Relaxed surfaces of Er2RhSi3 (P63/mmc)

Miller indices refer to the conventional cell with roughly a = 8.1 Å, c = 7.7 Å. A slab's termination, or an adsorbate's site, needn't be the most stable one. Unless it was free, the lattice is the bulk crystal's, which may come from another functional.

A (10-11) slab (16 Er, 8 Rh and 24 Si atoms), relaxed in r2SCAN+rVV10:
48
Lattice="8.0832 0 0 4.0416 10.4436 0 0 0 23.953" pbc="T T F"
Si 8.083 7.354 7.615
Si 2.029 2.211 7.696
Si 6.054 2.211 7.696
Er 8.083 4.248 8.109
Er 4.042 4.291 8.088
Er 6.183 9.585 8.139
Er 9.984 9.585 8.139
Rh 4.042 7.567 8.2
Si 8.083 1.272 8.393
Si 6.073 6.502 8.357
Si 10.093 6.502 8.357
Rh 4.042 1.376 8.615
Rh 4.042 9.977 10.009
Si 2.009 4.991 10.206
Si 6.075 4.991 10.206
Si 8.083 10.181 10.272
Er 1.918 1.922 10.724
Er 6.165 1.922 10.724
Er 8.083 7.167 10.683
Er 4.042 7.074 10.786
Rh 4.042 4.027 10.939
Si 8.083 4.17 11.101
Si 6.044 9.422 11.111
Si 10.122 9.422 11.111
Si 6.044 7.832 12.842
Si 10.122 7.832 12.842
Si 4.042 2.64 12.852
Rh 8.083 2.784 13.014
Er 2.123 4.888 13.229
Er 5.96 4.888 13.229
Er 4.042 10.18 13.167
Er 8.083 10.087 13.27
Si 2.033 1.819 13.747
Si 6.05 1.819 13.747
Si 8.083 7.073 13.681
Rh 4.042 7.277 13.944
Rh 8.083 5.434 15.338
Si 2.031 0.309 15.596
Si 6.052 0.309 15.596
Si 4.042 5.539 15.559
Er 4.042 2.562 15.844
Er 6.183 7.669 15.814
Er 9.984 7.669 15.814
Rh 4.042 9.687 15.753
Er 8.083 2.519 15.865
Si 2.013 4.6 16.257
Si 6.071 4.6 16.257
Si 8.083 9.9 16.338

A (10-11) slab (16 Er, 8 Rh and 24 Si atoms), relaxed in r2SCAN+rVV10 with the first 24 atoms held:
48
Lattice="8.0832 0 0 4.0416 10.4436 0 0 0 24.2817" pbc="T T F"
Si 4.042 2.621 10.402
Si 6.059 7.848 10.415
Si 10.108 7.848 10.415
Rh 8.083 2.813 10.581
Er 2.126 4.884 10.797
Er 5.957 4.884 10.797
Er 4.042 10.147 10.752
Er 8.083 10.065 10.842
Si 2.017 1.847 11.278
Si 6.066 1.847 11.278
Si 8.083 7.055 11.274
Rh 4.042 7.253 11.447
Rh 8.083 5.309 12.835
Si 2.017 0.271 13.004
Si 6.066 0.271 13.004
Si 4.042 5.506 13.008
Er 4.042 2.497 13.44
Er 8.083 2.415 13.53
Er 6.168 7.678 13.485
Er 9.998 7.678 13.485
Rh 4.042 9.748 13.701
Si 2.017 4.714 13.867
Si 6.066 4.714 13.867
Si 8.083 9.94 13.88
Si 2.024 5.048 7.8
Si 6.059 5.048 7.8
Si 8.083 10.238 7.77
Rh 4.042 10.155 8.018
Er 8.083 7.116 8.269
Er 2.003 1.946 8.364
Er 6.08 1.946 8.364
Er 4.042 7.094 8.361
Rh 4.042 4.095 8.59
Si 8.083 4.168 8.617
Si 6.117 9.373 8.586
Si 10.049 9.373 8.586
Si 2.076 3.189 15.696
Si 6.008 3.189 15.696
Si 4.042 8.394 15.665
Rh 8.083 8.466 15.692
Er 2.003 0.172 15.918
Er 6.08 0.172 15.918
Er 8.083 5.468 15.921
Er 4.042 5.445 16.013
Rh 8.083 2.407 16.263
Si 4.042 2.324 16.512
Si 6.066 7.513 16.481
Si 10.1 7.513 16.481

A (11-22) slab (32 Er, 16 Rh and 48 Si atoms), relaxed in r2SCAN+rVV10:
96
Lattice="11.1983 0 0 0 14.0005 0 0 0 26.6146" pbc="T T F"
Si 8.495 9.272 7.749
Si 2.896 11.729 7.749
Er 0.004 10.4 7.827
Er 5.603 10.6 7.827
Rh 2.9 9.443 8.194
Rh 8.5 11.558 8.194
Si 6.823 8.141 8.993
Si 1.224 12.86 8.993
Si 6.851 1.216 9.083
Si 1.251 5.784 9.083
Si 1.247 8.085 9.075
Si 6.846 12.916 9.075
Er 3.997 0.006 9.155
Er 9.65 0.097 9.227
Si 1.359 1.195 9.165
Si 6.958 5.805 9.165
Er 4.051 6.903 9.227
Er 9.596 6.995 9.155
Rh 5.188 9.345 10.277
Rh 10.787 11.656 10.277
Si 5.343 2.394 10.405
Si 10.942 4.606 10.405
Er 2.571 3.52 10.454
Er 8.17 3.48 10.454
Si 11.006 9.305 10.527
Si 5.407 11.696 10.527
Rh 11.06 2.278 10.641
Rh 5.461 4.722 10.641
Er 8.084 10.413 10.61
Er 2.485 10.588 10.61
Er 6.697 0.013 11.928
Si 3.937 1.191 11.885
Si 9.478 1.155 11.914
Si 3.879 5.845 11.914
Si 9.536 5.809 11.885
Er 1.098 6.987 11.928
Er 6.703 7.14 11.913
Si 3.934 8.186 11.912
Si 9.512 8.151 11.921
Si 9.533 12.815 11.912
Si 3.912 12.85 11.921
Er 1.104 13.861 11.913
Rh 2.292 2.331 13.113
Rh 7.891 4.669 13.113
Si 8.036 2.339 13.3
Er 5.175 3.465 13.339
Er 10.775 3.536 13.339
Si 2.437 4.661 13.3
Si 2.456 9.34 13.315
Er 5.317 10.465 13.275
Er 10.916 10.536 13.275
Si 8.055 11.661 13.315
Rh 8.2 9.332 13.502
Rh 2.601 11.669 13.502
Er 3.789 0.14 14.701
Si 0.98 1.15 14.693
Si 6.558 1.186 14.702
Si 0.959 5.815 14.702
Si 6.579 5.85 14.693
Er 9.388 6.86 14.701
Er 3.795 7.013 14.687
Si 1.014 8.156 14.7
Si 6.555 8.191 14.73
Si 0.956 12.809 14.73
Si 6.613 12.845 14.7
Er 9.394 13.988 14.687
Er 2.408 3.412 16.005
Er 8.007 3.588 16.005
Rh 10.63 9.278 15.974
Rh 5.031 11.722 15.974
Si 10.684 2.305 16.088
Si 5.085 4.695 16.088
Si 5.149 9.394 16.209
Er 2.322 10.48 16.161
Er 7.921 10.52 16.161
Si 10.748 11.607 16.209
Rh 5.304 2.345 16.338
Rh 10.903 4.655 16.338
Er 0.842 7.097 17.388
Si 9.133 8.195 17.45
Si 3.534 12.806 17.45
Er 6.441 13.903 17.388
Si 9.245 1.085 17.539
Si 3.646 5.916 17.539
Er 6.495 7.006 17.459
Si 3.641 8.216 17.531
Si 9.241 12.784 17.531
Er 0.896 13.995 17.459
Si 3.669 1.141 17.622
Si 9.268 5.86 17.622
Rh 7.591 2.442 18.42
Rh 1.992 4.558 18.42
Er 10.488 3.4 18.788
Er 4.889 3.6 18.788
Si 1.997 2.272 18.865
Si 7.596 4.729 18.865

A (0001) slab (16 Er, 8 Rh and 24 Si atoms), relaxed in r2SCAN+rVV10 with the first 20 atoms held:
48
Lattice="8.0832 0 0 -4.0416 7.0003 0 0 0 30.7803" pbc="T T F"
Rh 4.042 2.333 13.196
Si 2.025 1.169 13.446
Si 6.059 1.169 13.446
Si 4.042 4.662 13.446
Si 0 2.338 13.459
Si -2.017 5.831 13.459
Si 2.017 5.831 13.459
Rh 0 4.667 13.709
Er 0 0 15.39
Er 4.042 0.122 15.39
Er 2.126 3.439 15.39
Er 5.957 3.439 15.39
Rh 0 4.667 17.071
Si 2.025 1.169 17.334
Si 6.059 1.169 17.334
Si 0 2.338 17.321
Si 4.042 4.662 17.334
Si -2.017 5.831 17.321
Si 2.017 5.831 17.321
Rh 4.042 2.333 17.584
Er 2.053 3.474 7.934
Er 6.03 3.474 7.934
Rh 0 4.537 9.419
Si 2.072 1.145 9.545
Si 6.012 1.145 9.545
Si -1.978 5.857 9.505
Si 1.978 5.857 9.505
Si 0 2.198 9.568
Si 4.042 4.791 9.584
Rh 4.042 2.448 9.679
Er 0 0 11.543
Er -1.93 3.551 11.534
Er 1.93 3.551 11.534
Er 0 6.912 11.494
Er 0 6.872 19.244
Er -1.933 3.56 19.293
Er 1.933 3.56 19.293
Er 4.042 6.996 19.253
Rh 4.042 2.25 20.882
Si 1.968 1.234 21.218
Si 6.115 1.234 21.218
Rh 0 4.786 21.226
Si -2.094 5.809 21.239
Si 2.094 5.809 21.239
Si 0 2.451 21.384
Si 4.042 4.528 21.371
Er 4.042 0.084 22.748
Er 0 0.013 22.886

A (10-12) slab (32 Er, 16 Rh and 48 Si atoms), relaxed in r2SCAN+rVV10:
96
Lattice="8.0832 0 0 0 16.0025 0 0 0 28.9002" pbc="T T F"
Er 2.083 6.097 7.935
Er 6.022 14.181 7.933
Si 2.091 8.982 8.271
Si 6.103 9.024 8.337
Si 2.093 1.025 8.403
Si 6.121 1.05 8.391
Rh 0.07 7.869 8.724
Si 0.064 15.892 8.736
Si 4.116 7.876 8.76
Rh 4.112 0.01 9.043
Er 0.026 2.79 9.398
Er 4.054 2.872 9.37
Er 4.038 10.755 9.415
Er 0.013 10.691 9.469
Si 8.045 5.8 9.831
Rh 7.997 13.733 9.795
Si 3.981 13.793 9.829
Rh 3.97 5.838 10.017
Si 6.04 4.786 10.391
Si 1.985 12.752 10.371
Si 1.973 4.788 10.526
Si 6.009 12.752 10.474
Er 6.12 7.756 11.016
Er 1.92 7.802 11.061
Er 1.932 15.668 11.065
Er 6.17 15.691 11.122
Si 2.017 2.707 11.596
Si 6.076 2.757 11.608
Si 6.059 10.716 11.637
Si 2.021 10.762 11.654
Rh 4.053 1.601 11.953
Si 8.081 1.713 12.21
Si 4.032 9.703 12.195
Rh 8.082 9.839 12.412
Er 8.064 4.709 12.75
Er 4.033 12.704 12.746
Er 8.074 12.785 12.692
Er 4.033 4.615 12.772
Rh 4.024 7.567 13.149
Si 8.065 7.677 13.314
Si 4.034 15.669 13.312
Rh 8.078 15.778 13.535
Si 2.004 6.666 13.912
Si 6.044 6.657 13.892
Si 2.015 14.656 13.887
Si 6.054 14.655 13.891
Er 2.122 1.677 14.41
Er 5.955 1.681 14.416
Er 2.122 9.584 14.49
Er 5.955 9.58 14.484
Si 2.004 4.595 14.989
Si 6.044 4.604 15.008
Si 2.015 12.607 15.013
Si 6.054 12.608 15.009
Rh 8.078 11.485 15.366
Si 8.065 3.583 15.586
Si 4.034 11.593 15.588
Rh 4.024 3.693 15.752
Er 4.033 6.646 16.128
Er 8.064 6.551 16.151
Er 8.074 14.478 16.209
Er 4.033 14.559 16.154
Rh 8.082 1.421 16.488
Si 4.032 1.557 16.706
Si 8.081 9.547 16.691
Rh 4.053 9.659 16.948
Si 2.021 0.499 17.246
Si 6.059 0.545 17.263
Si 6.076 8.503 17.292
Si 2.017 8.553 17.304
Er 1.92 3.458 17.839
Er 1.932 11.594 17.835
Er 6.17 11.571 17.779
Er 6.12 3.504 17.884
Si 1.973 6.472 18.374
Si 6.009 14.511 18.426
Si 6.04 6.474 18.509
Si 1.985 14.511 18.53
Rh 3.97 5.422 18.883
Si 8.045 5.461 19.069
Si 3.981 13.47 19.071
Rh 7.997 13.53 19.105
Er 0.013 0.57 19.431
Er 4.038 0.505 19.485
Er 4.054 8.388 19.53
Er 0.026 8.471 19.503
Rh 4.112 11.25 19.858
Si 4.116 3.384 20.14
Rh 0.07 3.392 20.177
Si 0.064 11.371 20.164
Si 2.093 10.235 20.497
Si 6.121 10.211 20.509
Si 6.103 2.236 20.564
Si 2.091 2.278 20.629
Er 2.083 5.164 20.965
Er 6.022 13.082 20.967
